Relaxed surfaces of Li8TiO6 (P63cm)

Miller indices refer to the conventional cell with roughly a = 5.5 Å, c = 10.7 Å. A slab's termination, or an adsorbate's site, needn't be the most stable one. Unless it was free, the lattice is the bulk crystal's, which may come from another functional.

A (0001) slab (16 Li, 12 O and 2 Ti atoms), relaxed in r2SCAN with the first 15 atoms held:
30
Lattice="5.5228 0 0 -2.7614 4.7829 0 0 0 23.9357" pbc="T T F"
Ti 0 0 10.259
O 3.788 0 10.765
O 0.868 1.503 10.765
O -1.894 3.28 10.765
Li 2.761 1.594 11.226
Li 0 3.189 11.226
Li 3.784 0 12.71
Li 0.869 1.506 12.71
Li -1.892 3.277 12.71
O 2.761 1.594 13.271
O 0 3.189 13.271
O 0 0 13.777
Li 2.212 0 14.21
Li -1.106 1.916 14.21
Li 1.655 2.867 14.21
Li 1.804 0 7.42
Li -0.902 1.562 7.42
Li 1.859 3.22 7.42
O 2.761 1.594 7.92
O 0 3.189 7.92
O 0 0 8.371
Li 3.32 0 8.903
Li 1.102 1.908 8.903
Li -1.66 2.875 8.903
Ti 0 0 15.675
O 1.762 0 16.073
O -0.881 1.526 16.073
O 1.88 3.257 16.073
Li 2.761 1.594 16.429
Li 0 3.189 16.429

A (10-10) slab (48 Li, 36 O and 6 Ti atoms), relaxed in r2SCAN:
90
Lattice="5.5228 0 0 0 10.7203 0 0 0 28.0972" pbc="T T F"
Li 4.458 3.202 7.164
Li 1.065 8.563 7.164
O 3.775 4.872 7.708
O 1.748 10.232 7.708
Li 5.469 0.17 7.803
Li 1.766 1.502 7.831
O 0.008 1.999 7.829
Li 0.054 5.53 7.803
Li 3.757 6.862 7.831
O 5.515 7.359 7.829
Ti 2.837 4.344 9.179
O 1.119 4.909 9.22
Ti 2.686 9.704 9.179
O 4.404 10.269 9.22
Li 4.419 1.529 9.31
O 2.704 2.51 9.267
Li 0.594 2.971 9.342
Li 1.104 6.889 9.31
O 2.819 7.87 9.267
Li 4.929 8.331 9.342
O 3.666 4.852 10.71
O 1.857 10.212 10.71
Li 1.87 1.437 10.776
Li 0.046 5.337 10.836
Li 3.653 6.797 10.776
Li 5.477 10.698 10.836
O 5.498 2.017 10.901
O 0.025 7.377 10.901
Li 3.849 2.97 11.212
Li 1.674 8.33 11.212
Li 1.093 2.931 12.156
Li 4.43 8.291 12.156
Li 2.773 5.31 12.431
Li 2.75 10.671 12.431
O 2.749 1.996 12.458
O 0.876 4.856 12.544
O 2.773 7.356 12.458
O 4.647 10.216 12.544
Li 4.641 1.443 12.551
Li 0.882 6.803 12.551
Li 1.74 1.431 14.049
O 0.002 2.514 14.049
Li 3.303 2.944 14.049
Ti 0.006 4.355 14.049
O 3.789 4.852 14.049
Li 3.783 6.791 14.049
O 5.521 7.874 14.049
Li 2.22 8.304 14.049
Ti 5.517 9.715 14.049
O 1.734 10.212 14.049
Li 4.641 1.443 15.546
Li 0.882 6.803 15.546
O 2.749 1.996 15.64
O 0.876 4.856 15.553
O 2.773 7.356 15.64
O 4.647 10.216 15.553
Li 2.773 5.31 15.666
Li 2.75 10.671 15.666
Li 1.093 2.931 15.941
Li 4.43 8.291 15.941
Li 3.849 2.97 16.885
Li 1.674 8.33 16.885
O 5.498 2.017 17.196
O 0.025 7.377 17.196
Li 1.87 1.437 17.321
Li 0.046 5.337 17.261
Li 3.653 6.797 17.321
Li 5.477 10.698 17.261
O 3.666 4.852 17.387
O 1.857 10.212 17.387
Li 4.419 1.529 18.787
O 2.704 2.51 18.83
Li 0.594 2.971 18.755
Li 1.104 6.889 18.787
O 2.819 7.87 18.83
Li 4.929 8.331 18.755
Ti 2.837 4.344 18.918
O 1.119 4.909 18.877
Ti 2.686 9.704 18.918
O 4.404 10.269 18.877
Li 5.469 0.17 20.294
Li 1.766 1.502 20.266
O 0.008 1.999 20.269
Li 0.054 5.53 20.294
Li 3.757 6.862 20.266
O 5.515 7.359 20.269
O 3.775 4.872 20.389
O 1.748 10.232 20.389
Li 4.458 3.202 20.933
Li 1.065 8.563 20.933

A (10-12) slab (48 Li, 36 O and 6 Ti atoms), relaxed in r2SCAN with the first 34 atoms held:
90
Lattice="5.5228 0 0 0 14.3677 0 0 0 25.2051" pbc="T T F"
Li 3.784 5.1 10.718
Li 4.5 12.284 10.718
Li 2.761 2.931 10.919
Li 0 10.114 10.919
O 0 5.896 11.428
O 2.761 13.08 11.428
Li 2.212 6.219 11.716
Li 0.549 13.403 11.716
Li 0.869 4.097 11.841
Li 1.892 11.281 11.841
O 3.629 1.465 11.87
O 4.655 8.649 11.87
Li 0 1.869 12.108
Li 2.761 9.053 12.108
O 2.761 4.456 12.28
O 0 11.64 12.28
Ti 2.761 0.087 12.655
Ti 0 7.271 12.655
O 1.026 0.464 12.991
O 1.735 7.648 12.991
Li 4.417 4.943 13.146
Li 3.867 12.127 13.146
Li 3.631 2.918 13.163
Li 4.654 10.102 13.163
O 0 3.395 13.47
O 2.761 10.579 13.47
Li 1.655 4.31 13.856
Li 1.106 11.494 13.856
O 4.655 6.648 14.113
O 3.629 13.831 14.113
Li 1.023 1.915 14.286
Li 1.738 9.099 14.286
Li 2.761 6.93 14.487
Li 0 14.114 14.487
Li 0.483 6.391 7.525
Li 2.279 13.575 7.525
O 5.365 1.831 7.974
O 2.919 9.015 7.974
O 0.839 4.77 8.222
O 1.922 11.954 8.222
Li 3.365 2.081 8.28
Li 4.919 9.264 8.28
Li 4.683 0.16 8.362
Li 3.602 7.344 8.362
O 2.845 0.39 8.739
O 5.44 7.573 8.739
Li 2.557 4.921 8.828
Li 0.204 12.105 8.828
Ti 5.52 3.313 8.962
Ti 2.764 10.497 8.962
Li 1.107 0.998 9.411
O 3.761 3.657 9.359
Li 1.654 8.181 9.411
O 4.523 10.841 9.359
Li 0.778 6.119 9.711
Li 1.983 13.303 9.711
O 2.72 6.537 9.835
O 0.041 13.721 9.835
Li 3.921 0.312 10.346
Li 4.363 7.496 10.346
O 0.882 2.718 10.432
O 1.879 9.902 10.432
O 2.736 2.755 14.904
O 0.026 9.939 14.904
Li 4.976 3.032 15.333
Li 3.308 10.216 15.333
Li 3.533 1.004 15.366
O 1.863 5.471 15.394
Li 4.751 8.188 15.366
O 0.899 12.655 15.394
Li 5.37 5.913 15.766
Li 2.914 13.097 15.766
O 5.458 1.232 15.909
O 2.826 8.415 15.909
Ti 2.724 4.085 16.213
Ti 0.038 11.269 16.213
O 4.466 4.418 16.543
Li 1.748 6.961 16.48
O 3.819 11.602 16.543
Li 1.013 14.145 16.48
O 2.674 0.277 16.895
Li 1.553 1.787 16.935
O 0.088 7.461 16.895
Li 1.208 8.971 16.935
Li 4.266 0.877 17.362
Li 4.018 8.061 17.362
O 1.779 3.527 17.612
O 0.982 10.711 17.612
Li 0.224 4.419 17.803
Li 2.538 11.603 17.803
